Relaxed structures: amorphous SiO2/HfO2 with an oxide layer of 75% Ti and 25% Po

Each slab has the added oxide between SiO2 below and HfO2 above. Learned potentials melted, quenched and relaxed it. DFT then relaxed only its middle, for up to 12 steps.

A slab (Hf24O112Po2Si24Ti6), relaxed in r2SCAN:
168
Lattice="10.5 0 0 0 10.5 0 0 0 29" pbc="T T F"
O 8.393 4.509 5.079
O 8.244 7.063 5.068
O 7.973 9.884 5.153
O 0.347 5.81 5.29
O 7.394 2.097 5.421
O 5.726 4.216 5.553
O 3.001 4.612 5.582
Si 9.213 5.822 5.605
O 9.852 1.128 5.757
Si 8.248 0.815 5.929
Si 7.237 3.66 5.857
Si 8.273 8.459 5.91
O 0.649 3.451 6
Si 1.443 4.853 6.093
O 4.195 2.248 6.19
Si 4.308 3.884 6.277
O 9.821 8.393 6.347
Si 0.405 1.994 6.637
O 1.873 1.411 6.888
O 9.158 5.789 7.232
O 1.326 9.439 7.157
Si 3.43 1.327 7.277
O 7.431 8.527 7.325
O 3.8 10.243 7.382
O 7.784 0.582 7.483
O 7.485 3.846 7.47
O 1.698 5.361 7.624
Si 0.031 8.687 7.749
O 4.382 4.26 7.881
O 3.086 7.684 7.944
O 10.147 2.132 8.032
Si 2.68 9.255 8.004
Si 8.338 4.94 8.328
Si 7.905 9.722 8.364
Si 1.965 6.646 8.563
O 0.535 7.417 8.62
O 3.798 1.893 8.749
O 9.495 9.501 8.693
Si 3.997 3.437 9.231
O 7.521 5.918 9.308
O 9.239 4.1 9.375
Si 9.679 2.551 9.524
O 2.408 9.335 9.673
O 7.213 9.862 9.777
O 2.632 3.808 10.047
O 2.584 6.641 10.06
O 8.579 1.564 10.157
O 5.179 3.807 10.245
O 0.392 2.559 10.601
Si 3.107 8.135 10.582
O 4.656 8.601 10.592
Si 7.64 6.189 10.906
O 6.925 7.592 11.121
Si 1.744 3.161 11.238
Ti 8.158 0.12 11.278
O 9.177 6.34 11.457
O 9.499 9.283 11.539
Si 5.382 4.423 11.718
Si 5.878 8.654 11.694
O 6.889 5.017 11.754
O 2.42 1.871 11.97
O 4.365 5.637 12.115
O 6.592 10.052 12.147
O 2.751 7.873 12.184
O 1.414 4.259 12.418
O 5.155 3.119 12.678
Po 9.841 7.768 12.749
O 9.087 1.076 12.762
Po 1.148 0.572 12.997
Si 3.94 6.973 12.965
O 5.185 8.011 13.043
O 7.992 7.767 13.533
O 7.413 2.95 13.873
O 0.538 2.157 14.068
Si 5.875 2.854 14.1
Ti 9.028 2.219 14.195
Ti 1.055 4.088 14.201
O 2.554 0.353 14.423
O 3.449 6.498 14.408
O 10.345 9.594 14.466
O 9.709 4.045 14.737
O 5.297 4.086 15.011
O 5.337 1.649 15.098
O 0.895 5.779 15.055
Si 7.612 7.831 15.111
O 2.508 3.631 15.244
O 6.28 7.056 15.49
O 7.442 9.397 15.579
O 8.737 1.256 15.67
O 2.042 8.374 15.766
Ti 2.426 6.67 15.906
O 8.964 7.342 15.876
Ti 3.945 2.9 16
Hf 9.496 9.979 16.18
Hf 9.606 5.392 16.336
Hf 2.416 10.273 16.277
Hf 5.821 5.421 16.455
O 7.699 4.833 16.555
Hf 6.115 10.489 16.733
O 0.615 0.571 16.894
O 4.292 9.668 16.905
O 3.375 1.508 17.065
O 3.816 6.36 17.178
O 4.492 3.842 17.411
O 0.931 6.656 17.443
O 0.136 3.984 17.457
O 7.987 0.045 17.823
O 9.87 8.78 18.066
O 5.942 1.418 18.17
Si 0.797 8.041 18.334
O 6.148 8.926 18.283
O 2.112 9.002 18.333
Hf 0.347 2.104 18.396
O 6.112 5.71 18.477
O 9.138 5.93 18.566
O 8.055 3.045 18.883
O 2.386 4.568 18.927
Hf 4.157 8.972 18.934
Hf 3.97 1.979 19.073
Hf 0.609 5.204 19.141
Hf 4.127 5.397 19.117
Ti 7.574 1.327 19.162
O 2.018 1.732 19.185
Hf 7.691 4.895 19.33
Hf 7.923 8.881 19.271
O 9.74 0.838 19.475
O 4.93 3.618 19.82
O 0.793 7.277 19.801
O 4.44 7.253 19.822
O 4.436 0.186 19.877
O 0.056 3.494 19.964
O 7.372 10.453 20.377
O 6.983 7.841 20.791
O 9.264 8.882 20.953
O 8.601 4.977 21.171
Hf 9.921 0.405 21.439
O 3.496 5.375 21.365
O 3.513 1.996 21.525
O 6.127 1.994 21.474
O 8.834 2.098 21.503
O 6.024 5.441 21.484
O 3.563 8.845 21.489
O 0.742 5.468 21.708
Hf 0.072 7.465 21.691
Hf 5.003 3.722 21.86
Hf 5.109 7.255 21.891
O 0.813 1.809 22.032
Hf 10.171 3.666 21.968
Hf 4.91 0.435 22.203
O 0.835 9.413 22.238
Hf 7.684 8.677 22.562
O 5.709 9.204 22.692
Hf 7.595 5.369 22.886
O 8.988 7.101 22.898
O 8.423 0.076 23.001
Hf 7.463 2.055 23.039
Hf 2.289 5.471 23.01
Hf 2.529 8.818 23.147
Hf 2.389 2.192 23.171
O 3.636 3.792 23.401
O 6.357 3.808 23.369
O 6.558 7.043 23.388
O 3.714 7.083 23.41
O 8.832 3.725 23.52
O 1.26 7.227 23.452
O 3.09 0.273 23.596
O 1.158 3.801 23.573
O 5.847 1.112 23.778

A slab (Hf24O112Po2Si24Ti6), relaxed in r2SCAN:
168
Lattice="10.5 0 0 0 10.5 0 0 0 29" pbc="T T F"
O 4.413 2.258 5.165
O 3.94 5.146 5.215
O 2.058 3.404 5.354
O 4.41 7.723 5.47
O 2.868 0.084 5.626
O 1.858 6.798 5.625
O 5.436 10.142 5.557
Si 3.628 3.621 5.699
O 9.622 7.086 5.673
O 7.02 7.79 5.831
Si 4.308 0.776 5.914
O 0.536 1.276 5.863
Si 3.434 6.524 5.951
O 0.703 9.109 6.044
Si 5.616 8.594 6.12
O 10.113 3.799 6.195
Si 0.883 2.815 6.283
O 7.891 5.193 6.304
Si 0.564 7.515 6.301
Si 8.194 6.815 6.425
Si 1.424 10.497 6.363
O 8.135 2.381 7.016
Si 8.693 3.921 6.968
O 3.928 3.719 7.288
O 4.317 1.161 7.506
O 3.536 6.479 7.561
O 5.439 8.671 7.737
O 1.507 2.741 7.8
O 0.491 7.145 7.898
O 1.609 0.13 7.984
O 6.822 0.281 8.034
O 8.406 7.182 8.005
Si 4.563 2.6 8.243
Si 7.302 1.797 8.3
O 6.127 2.892 8.341
O 8.848 4.271 8.529
Si 1.221 1.483 8.787
Si 9.74 7.282 8.944
Si 6.03 9.64 8.888
Si 2.751 6.471 8.963
O 10.177 1.522 9.085
O 2.562 5.057 9.615
O 9.759 8.74 9.626
O 4.034 2.911 9.705
O 4.803 10.479 9.688
O 7.837 1.749 9.834
O 2.465 7.688 9.892
O 2.226 1.31 10.03
O 9.812 6.053 10.027
O 6.816 8.856 10.035
Si 8.963 4.624 10.095
Si 9.332 1.753 10.439
Si 3.581 0.543 10.639
Si 3.609 4.2 10.589
O 7.498 4.871 10.65
O 4.877 5.186 10.752
O 9.623 3.32 10.879
Si 9.798 9.269 11.196
O 9.676 0.417 11.312
O 2.943 9.759 11.323
Si 2.264 8.335 11.491
Si 6.279 5.357 11.61
Si 6.927 8.475 11.642
O 0.673 8.601 11.722
O 6.519 6.933 11.816
O 4.116 1.425 11.88
O 2.845 3.709 11.885
O 8.524 8.646 11.967
O 3.118 7.557 12.566
O 6.012 9.367 12.6
Si 3.19 2.396 12.851
O 6.249 4.525 12.947
O 1.85 1.624 13.278
Po 4.317 9.091 13.872
O 4.04 2.888 14.089
O 1.892 9.498 14.292
O 6.643 1.817 14.444
Hf 5.86 3.68 14.745
O 4.974 7.485 14.793
Ti 1.266 0.798 14.867
O 10.144 7.81 14.977
O 10.245 1.755 15.123
O 1.986 6.555 15.422
Po 8.491 6.641 15.455
Ti 1.244 8.42 15.601
O 4.1 4.759 15.673
O 6.79 5.272 15.718
O 4.999 10.16 15.737
O 9.778 5.075 15.778
O 2.535 1.402 15.921
Ti 6.242 1.038 15.989
O 5.21 2.584 16.41
Hf 4.054 6.574 16.385
O 0.559 9.934 16.441
Hf 9.702 2.984 16.538
O 7.737 3.152 16.549
Hf 3.266 3.149 16.552
O 7.722 0.132 16.747
Ti 1.08 5.668 16.693
O 3.083 8.492 16.651
O 1.237 3.764 16.753
O 8.283 6.67 17.481
O 0.297 7.01 17.601
Hf 7.239 4.776 17.774
O 2.64 5.866 17.818
O 5.492 6.237 17.78
Hf 4.024 9.818 17.852
O 5.598 0.757 18.013
O 9.903 1.616 18.044
O 2.284 0.26 18.339
Hf 0.263 10.142 18.428
Ti 7.342 10.193 18.432
O 3.57 2.895 18.517
O 6.083 8.875 18.522
O 9.027 4.014 18.618
O 8.909 9.189 18.838
O 6.198 3.845 19.117
O 3.76 8.4 19.235
Hf 9.457 7.214 19.291
Hf 5.606 2.076 19.542
Hf 2.203 7.013 19.514
Hf 5.564 7.175 19.543
O 0.792 8.551 19.499
Hf 2.269 1.868 19.622
Ti 9.758 2.66 19.673
O 0.833 3.349 19.758
O 7.381 0.988 19.882
O 7.522 6.392 19.886
O 0.442 0.861 20.097
O 4.016 0.901 20.134
O 0.455 6.063 20.072
O 3.967 6.061 20.135
O 2.252 2.071 21.686
O 5.754 2.069 21.684
O 9.254 2.069 21.684
O 2.252 7.322 21.694
O 5.752 7.32 21.688
O 9.257 7.319 21.691
O 2.255 4.796 21.886
O 5.754 4.795 21.885
O 9.256 4.794 21.884
O 2.255 10.044 21.883
O 5.755 10.043 21.881
O 9.259 10.042 21.884
Hf 0.506 0.659 22.17
Hf 4.005 0.659 22.169
Hf 7.508 0.657 22.168
Hf 0.505 5.91 22.178
Hf 4.005 5.91 22.177
Hf 7.506 5.908 22.175
Hf 2.254 3.322 23.272
Hf 5.754 3.32 23.27
Hf 9.255 3.32 23.27
Hf 2.255 8.575 23.276
Hf 5.756 8.573 23.273
Hf 9.257 8.572 23.274
O 0.502 2.026 23.643
O 4.007 2.028 23.64
O 7.505 2.028 23.638
O 4.011 7.279 23.648
O 7.503 7.28 23.643
O 0.505 4.467 23.7
O 4.004 4.468 23.7
O 7.505 4.468 23.698
O 0.503 7.277 23.652
O 0.507 9.719 23.699
O 4.005 9.721 23.696
O 7.507 9.72 23.695

A slab (Hf24O112Po2Si24Ti6), relaxed in r2SCAN:
168
Lattice="10.5 0 0 0 10.5 0 0 0 29" pbc="T T F"
O 0.461 9.756 5.232
O 0.655 1.933 5.337
O 9.621 7.134 5.427
O 3.019 0.403 5.665
O 9.746 4.379 5.731
Si 1.363 0.512 5.841
Si 9.87 8.713 5.926
O 8.379 9.39 5.915
Si 10.28 2.947 6.322
O 5.738 10.232 6.345
Si 9.252 5.818 6.375
Si 4.124 10.233 6.722
O 7.651 5.815 6.78
O 3.642 8.702 6.783
O 8.962 2.128 6.86
O 4.944 6.432 6.859
Si 7.14 9.61 6.973
O 2.16 6.698 7.322
O 0.056 8.493 7.378
O 1.25 0.537 7.458
Si 3.674 7.267 7.494
O 0.745 3.134 7.638
Si 6.43 6.566 7.573
O 6.796 8.162 7.636
O 10.139 5.967 7.731
Si 0.728 7.141 7.974
O 7.773 0.113 8.086
O 4.055 0.388 8.216
Si 8.644 1.46 8.312
Si 0.999 1.764 8.494
O 10.06 1.227 9.074
O 6.143 5.999 9.095
O 3.961 7.389 9.089
O 7.806 2.3 9.395
O 0.913 7.378 9.529
Si 4.187 0.536 9.827
O 1.791 2.286 9.779
Si 5.232 6.949 10.059
O 5.58 10.462 10.288
O 4.187 2.077 10.364
O 6.291 8.067 10.529
O 2.935 10.256 10.556
O 9.065 4.076 10.704
Si 8.335 2.633 10.882
Si 2.833 2.742 10.949
Si 0.352 7.691 10.982
O 9.774 8.87 11.067
O 2.971 4.337 11.211
Si 6.394 9.498 11.284
O 4.642 6.278 11.395
O 7.82 10.206 11.42
O 10.375 6.31 11.648
O 9.402 1.573 11.682
O 7.066 2.71 11.816
O 1.661 8.239 11.788
Si 2.131 9.82 11.89
Si 9.401 10.269 11.909
Si 9.672 4.897 11.965
O 0.716 0.156 12.07
Si 3.994 5.084 12.258
O 2.344 2.115 12.369
O 0.272 3.835 12.525
O 5.077 4.003 12.71
O 5.712 9.214 12.717
Ti 0.559 2.086 12.857
O 8.46 5.175 12.994
Si 6.075 2.806 13.063
O 2.988 9.703 13.244
O 5.4 1.389 13.335
O 9.288 10.067 13.547
O 3.384 5.656 13.672
O 6.99 3.264 14.37
Po 2.099 7.634 14.392
Po 4.929 10.089 14.359
O 0.185 2.065 14.621
Ti 8.417 4.862 14.8
O 10.221 4.875 14.967
O 6.153 8.521 15.241
O 0.843 9.049 15.24
Ti 9.66 10.003 15.331
O 4.244 3.31 15.369
Ti 3.719 5.085 15.607
O 3.316 8.646 15.607
O 2.713 0.979 15.735
O 7.966 6.351 15.781
Ti 7.197 2.168 15.937
O 8.508 0.935 15.959
O 5.166 5.926 16.042
O 2.136 6.246 15.956
O 8.659 8.721 15.992
O 5.752 1.056 16.082
Ti 0.058 3.402 16.053
Si 7.301 7.841 16.067
Si 3.195 2.433 16.235
O 8.581 3.59 16.187
O 1.925 3.446 16.252
Hf 2.08 9.932 16.791
O 0.018 10.323 17.155
O 3.821 2.209 17.741
O 10.329 2.333 17.698
O 0.105 4.835 17.702
O 3.578 4.84 17.691
O 6.969 7.594 17.681
O 3.938 9.997 17.724
O 7.108 2.283 17.856
O 0.116 7.335 17.871
O 7.092 5.058 18.046
O 7.172 10.248 18.031
Hf 8.947 0.828 18.142
Hf 1.846 6.1 18.101
O 3.576 7.316 18.057
Hf 5.422 0.777 18.201
Hf 5.269 6.038 18.158
Hf 8.914 5.959 18.161
O 1.821 9.63 18.88
Hf 0.193 3.387 19.384
Hf 3.515 3.405 19.398
Hf 0.174 8.605 19.401
Hf 3.679 8.749 19.398
Hf 7.138 8.775 19.424
Hf 7.085 3.565 19.451
O 1.863 4.647 19.536
O 9.07 9.813 19.517
O 5.242 4.579 19.617
O 8.948 4.574 19.621
O 5.397 9.857 19.747
O 8.867 2.032 19.84
O 5.372 2.069 19.836
O 5.475 7.332 19.811
O 8.78 7.266 19.762
O 1.863 2.151 19.874
O 1.815 7.296 19.889
O 0.121 3.208 21.515
O 3.618 3.209 21.512
O 7.12 3.21 21.513
O 0.123 8.461 21.508
O 3.621 8.46 21.51
O 7.124 8.461 21.509
O 0.12 0.681 21.709
O 3.62 0.682 21.705
O 7.122 0.684 21.707
O 0.118 5.933 21.709
O 3.621 5.933 21.708
O 7.119 5.932 21.707
Hf 1.87 1.796 21.997
Hf 5.371 1.797 21.994
Hf 8.872 1.798 21.998
Hf 1.87 7.046 21.993
Hf 5.37 7.048 21.994
Hf 8.868 7.046 21.995
Hf 0.119 4.46 23.099
Hf 3.62 4.46 23.097
Hf 7.118 4.46 23.097
Hf 0.12 9.708 23.096
Hf 3.62 9.711 23.095
Hf 7.121 9.711 23.095
O 1.871 0.356 23.522
O 5.37 0.356 23.519
O 8.87 0.357 23.524
O 1.87 3.165 23.469
O 5.37 3.164 23.467
O 8.871 3.166 23.47
O 1.87 5.606 23.52
O 5.37 5.606 23.521
O 8.866 5.606 23.523
O 1.87 8.415 23.464
O 5.372 8.416 23.465
O 8.87 8.415 23.466

A slab (Hf24O112Po2Si24Ti6), relaxed in r2SCAN:
168
Lattice="10.5 0 0 0 10.5 0 0 0 29" pbc="T T F"
O 3.448 8.718 5.106
O 6.03 9.548 5.236
O 0.634 7.739 5.261
O 8.596 8.468 5.595
O 4.009 0.845 5.703
Si 2.166 7.961 5.832
Si 4.506 9.771 5.818
O 7.993 0.663 5.868
O 9.42 3.087 5.986
Si 7.485 9.611 6.009
O 9.349 5.873 6.078
O 2.666 6.396 6.058
O 3.148 3.468 6.17
Si 9.773 7.464 6.151
O 10.472 0.589 6.252
Si 9.185 1.55 6.546
Si 3.411 1.947 6.765
Si 9.834 4.478 6.791
Si 2.521 4.906 6.766
O 0.948 4.583 6.94
O 1.863 9.152 6.947
Si 1.078 0.036 7.308
O 2.069 1.305 7.423
O 4.611 9.432 7.415
O 7.209 9.273 7.572
O 10.144 7.732 7.727
O 8.902 1.745 8.146
O 4.399 2.02 8.063
O 3.348 5.159 8.124
O 9.188 4.302 8.28
Si 5.838 8.989 8.37
O 0.243 10.16 8.648
O 5.655 7.423 8.758
Si 10.199 8.668 9.062
Si 3.857 1.918 9.604
Si 3.32 4.903 9.713
O 3.131 0.464 9.849
Si 9.29 1.824 9.798
O 8.738 8.649 9.798
O 6.224 9.675 9.84
O 3.065 3.313 9.888
Si 9.348 4.537 9.86
O 0.844 8.055 10.027
O 10.166 3.166 10.156
O 10.067 5.9 10.215
O 4.705 5.529 10.342
Si 5.201 7.073 10.288
O 2.126 5.706 10.395
O 10.192 0.726 10.59
O 7.934 1.979 10.719
O 3.908 8.044 10.65
Si 7.407 8.846 10.712
O 4.941 1.889 10.811
O 7.993 4.521 10.751
Si 0.88 6.629 10.783
O 6.543 7.496 11.148
Po 3.668 9.867 11.548
Si 7.731 3.259 11.765
Si 0.643 0.641 11.894
O 1.692 9.851 11.93
O 7.847 9.605 12.038
O 1.564 1.944 12.095
Si 4.908 2.513 12.33
O 6.241 3.39 12.384
O 0.822 6.823 12.369
O 3.612 3.41 12.7
O 8.71 3.281 13.049
O 10.073 0.456 13.074
Si 2.093 3.023 13.193
O 1.163 4.34 13.155
O 4.874 1.192 13.278
Si 8.661 10.161 13.337
O 4.029 8.24 13.608
Si 0.732 5.819 13.661
O 7.711 0.8 13.962
O 9.746 5.889 14.252
O 9.143 8.952 14.265
O 2.079 2.329 14.636
O 1.882 6.357 14.684
Ti 5.571 7.944 14.784
Ti 5.785 0.884 14.915
O 6.942 6.754 14.935
Ti 2.754 7.91 14.929
Po 8.618 2.545 15.021
O 6.219 9.521 14.956
O 1.535 9.186 15.128
O 6.652 2.444 15.453
Ti 8.547 6.22 15.624
Ti 10.267 9.273 15.729
O 8.438 4.418 16.049
O 9.677 0.42 16.126
O 4.244 7.654 16.063
O 4.573 0.794 16.168
O 9.66 7.604 16.321
Ti 1.644 2.574 16.44
O 0.434 3.81 16.51
O 3.006 2.915 17.605
O 0.911 1.578 17.79
O 8.33 6.091 17.777
O 8.676 2.376 17.919
O 0.445 9.294 17.9
Hf 9.519 4.337 18.041
O 3.151 5.862 18.003
O 5.632 5.866 18.016
O 5.702 9.324 18.029
O 3.196 9.354 17.966
O 8.446 9.375 18.067
Hf 4.517 0.487 18.209
O 5.56 2.428 18.185
O 0.319 5.961 18.179
Hf 9.613 0.563 18.29
Hf 4.329 7.616 18.311
Hf 4.412 4.222 18.437
Hf 9.618 7.672 18.436
Hf 1.797 2.383 19.541
Hf 7.091 2.412 19.506
Hf 1.792 5.868 19.518
Hf 6.991 5.935 19.511
Hf 1.805 9.416 19.468
O 2.99 0.749 19.579
O 8.14 4.223 19.577
Hf 7.04 9.392 19.554
O 0.367 3.934 19.736
O 8.157 0.683 19.761
O 2.897 7.637 19.762
O 2.966 4.095 19.868
O 8.155 7.601 19.86
O 0.4 0.602 19.985
O 5.674 0.571 19.959
O 5.672 4.198 20.031
O 5.61 7.618 19.962
O 0.429 7.722 20.012
O 1.543 2.386 21.643
O 6.793 2.376 21.644
O 1.546 5.874 21.638
O 6.795 5.878 21.641
O 1.546 9.377 21.642
O 6.796 9.372 21.643
O 4.268 2.375 21.837
O 9.516 2.38 21.834
O 4.27 5.875 21.834
O 9.519 5.878 21.831
O 4.27 9.374 21.834
O 9.521 9.381 21.837
Hf 0.134 0.631 22.127
Hf 5.385 0.625 22.128
Hf 0.137 4.129 22.124
Hf 5.385 4.127 22.127
Hf 0.137 7.627 22.122
Hf 5.388 7.625 22.127
Hf 2.8 2.377 23.225
Hf 8.05 2.377 23.227
Hf 2.801 5.875 23.223
Hf 8.053 5.876 23.224
Hf 2.801 9.374 23.224
Hf 8.051 9.375 23.226
O 1.507 0.633 23.596
O 3.947 0.624 23.65
O 6.757 0.626 23.597
O 1.508 4.133 23.6
O 6.76 4.13 23.597
O 9.201 4.128 23.65
O 1.509 7.626 23.594
O 6.76 7.627 23.601
O 9.201 7.626 23.647
O 9.198 0.628 23.652
O 3.95 4.126 23.651
O 3.95 7.625 23.651

A slab (Hf24O112Po2Si24Ti6), relaxed in r2SCAN:
168
Lattice="10.5 0 0 0 10.5 0 0 0 29" pbc="T T F"
O 6.463 9.793 5.228
O 0.962 0.732 5.281
O 8.982 10.395 5.288
O 3.79 0.089 5.509
O 9.45 2.54 5.529
O 8.366 7.775 5.465
O 7.145 3.904 5.608
O 9.337 5.275 5.838
Si 7.912 9.303 5.806
Si 9.97 1.032 5.889
O 4.889 5.607 5.912
O 4.597 8.189 5.956
Si 2.286 0.317 6.145
Si 5.062 9.721 6.066
O 4.737 3.018 6.152
Si 8.681 3.822 6.176
Si 5.747 4.28 6.343
Si 9.066 6.73 6.52
Si 4.341 6.861 6.817
O 0.046 7.358 6.85
O 1.889 9.407 6.857
O 2.49 1.681 7.019
O 2.732 6.909 7.162
Si 3.699 2.698 7.341
Si 1.471 7.931 7.414
O 7.829 9.237 7.44
O 9.979 0.842 7.505
O 5.452 10.163 7.605
O 8.748 3.639 7.796
O 8.011 6.479 7.78
O 3.157 4.156 7.882
O 6.177 4.528 7.894
O 5.326 6.929 8.126
O 0.675 4.201 8.52
Si 6.609 5.971 8.501
Si 6.807 9.943 8.495
O 4.516 2.015 8.56
O 7.741 0.685 9.024
Si 9.381 0.733 8.977
O 1.203 8.031 8.984
Si 9.715 3.664 9.132
Si 2.142 4.171 9.201
O 9.875 2.099 9.667
O 6.53 9.026 9.735
O 10.1 10.041 9.782
O 2.551 2.816 10.031
Si 4.128 2.355 10.127
O 6.579 6.348 10.056
Si 0.548 8.814 10.218
O 2.24 5.322 10.37
O 4.226 7.986 10.388
O 9.212 4.308 10.505
Si 5.84 7.78 10.461
O 4.988 3.618 10.697
O 10.097 7.812 11.036
O 1.858 9.249 11.071
O 4.278 1.119 11.168
Si 3.188 8.444 11.557
O 7.085 2.954 12.029
Si 2.07 5.652 11.954
O 6.321 7.94 11.97
Si 5.75 3.859 12.134
Po 9.018 2.667 12.233
O 2.765 7.061 12.29
O 0.489 5.807 12.442
O 6.091 5.376 12.475
Si 9.94 7.106 12.473
O 8.477 6.491 12.646
O 3.918 9.426 12.588
Si 4.356 0.471 12.672
Si 6.891 6.728 12.859
O 2.407 4.537 13.084
O 5.817 0.574 13.317
O 4.766 3.326 13.289
O 8.571 1.115 13.65
O 3.209 1.152 13.683
O 9.607 3.871 13.722
O 10.432 8.049 13.656
Ti 3.298 2.963 14.295
Ti 0.685 4.623 14.267
O 6.535 7.216 14.307
Po 7.051 0.818 14.946
O 1.563 3.215 14.98
O 7.011 3.258 15.065
O 1.911 9.597 15.264
Ti 0.496 8.482 15.379
O 0.391 5.886 15.513
O 7.273 9.343 15.535
Ti 3.147 0.353 15.655
O 3.983 2.322 15.839
O 9.815 9.64 15.838
O 4.497 9.842 15.863
O 8.224 6.067 16.002
Ti 6.999 7.588 16.002
O 5.61 5.922 16.144
Ti 6.982 4.572 16.168
O 0.5 7.852 17.256
Hf 9.848 5.998 17.391
O 3.043 0.645 17.578
O 5.791 4.019 17.613
O 8.327 4.109 17.582
O 0.349 4.173 17.624
O 5.863 7.939 17.562
O 5.604 0.812 17.735
O 0.383 0.884 17.702
O 8.368 0.872 17.68
O 3.319 7.726 17.727
O 8.459 7.859 17.654
O 3.247 4.347 17.75
Hf 4.502 6.013 17.854
Hf 9.677 9.64 17.888
Hf 4.459 2.509 17.997
Hf 4.545 9.506 18.012
Hf 9.755 2.516 18.123
O 0.659 6.114 19.106
Hf 1.859 7.751 19.148
Hf 1.768 0.757 19.221
Hf 7.02 0.789 19.225
Hf 1.787 4.349 19.172
Hf 7.178 7.76 19.229
Hf 7.095 4.268 19.265
O 5.913 6.017 19.277
O 0.683 9.457 19.303
O 5.909 2.536 19.54
O 5.951 9.503 19.487
O 3.185 2.444 19.586
O 0.681 2.558 19.554
O 8.429 5.988 19.593
O 3.211 9.566 19.633
O 8.467 9.557 19.632
O 8.463 2.561 19.692
O 3.149 6.032 19.686
O 2.052 0.778 21.33
O 7.305 0.784 21.316
O 2.053 4.267 21.337
O 7.305 4.279 21.316
O 2.055 7.765 21.329
O 7.307 7.777 21.313
O 4.576 0.779 21.513
O 9.83 0.78 21.525
O 4.578 4.277 21.519
O 9.831 4.278 21.528
O 4.579 7.776 21.509
O 9.833 7.78 21.52
Hf 3.458 2.527 21.815
Hf 8.715 2.53 21.808
Hf 3.461 6.026 21.814
Hf 8.716 6.03 21.804
Hf 3.462 9.526 21.807
Hf 8.717 9.529 21.805
Hf 0.798 0.775 22.916
Hf 6.046 0.78 22.898
Hf 0.796 4.274 22.921
Hf 6.05 4.28 22.901
Hf 0.798 7.775 22.914
Hf 6.049 7.779 22.896
O 2.089 2.52 23.294
O 4.897 2.529 23.335
O 7.337 2.533 23.273
O 10.146 2.527 23.345
O 2.088 6.024 23.289
O 4.898 6.033 23.335
O 7.337 6.033 23.268
O 10.145 6.03 23.341
O 2.089 9.521 23.277
O 4.898 9.529 23.328
O 7.337 9.53 23.265
O 10.147 9.527 23.342
